Relaxed structures: Pm-3m FeCo(110) on P-6m2 WC(10-10)

3 cells of FeCo(110) on 4 of WC(10-10), with [001] along [0001]; the film is strained by +0.2% and −3.1% in the plane and +1.6% along its normal. The learned potential PET-MAD placed the film on the substrate, for up to three pairs of terminations. DFT then relaxed up to 6 Å on each side of the interface, with the rest of the substrate held and the rest of the film rigid, and the same atoms of each slab alone.

The strained slab of Pm-3m FeCo(110) alone (18 Co and 18 Fe atoms), relaxed in r2SCAN+rVV10:
36
Lattice="2.8329 0 0 0 11.6196 0 0 0 24" pbc="T T F"
Fe 0.006 3.385 6.967
Fe 0.006 7.258 6.967
Fe 0.006 11.131 6.967
Co 1.422 1.448 7.094
Co 1.422 5.321 7.094
Co 1.422 9.194 7.094
Fe 0.006 1.448 8.991
Co 1.422 3.385 9.007
Fe 0.006 5.321 8.991
Co 1.422 7.258 9.007
Fe 0.006 9.194 8.991
Co 1.422 11.131 9.007
Co 1.422 1.448 11.013
Fe 0.006 3.385 11.01
Co 1.422 5.321 11.013
Fe 0.006 7.258 11.01
Co 1.422 9.194 11.013
Fe 0.006 11.131 11.01
Fe 0.006 1.448 13.016
Co 1.422 3.385 13.016
Fe 0.006 5.321 13.016
Co 1.422 7.258 13.016
Fe 0.006 9.194 13.016
Co 1.422 11.131 13.016
Co 1.422 1.448 15.049
Fe 0.006 3.385 15.049
Co 1.422 5.321 15.049
Fe 0.006 7.258 15.049
Co 1.422 9.194 15.049
Fe 0.006 11.131 15.049
Fe 0.006 1.448 17.081
Co 1.422 3.385 17.081
Fe 0.006 5.321 17.081
Co 1.422 7.258 17.081
Fe 0.006 9.194 17.081
Co 1.422 11.131 17.081
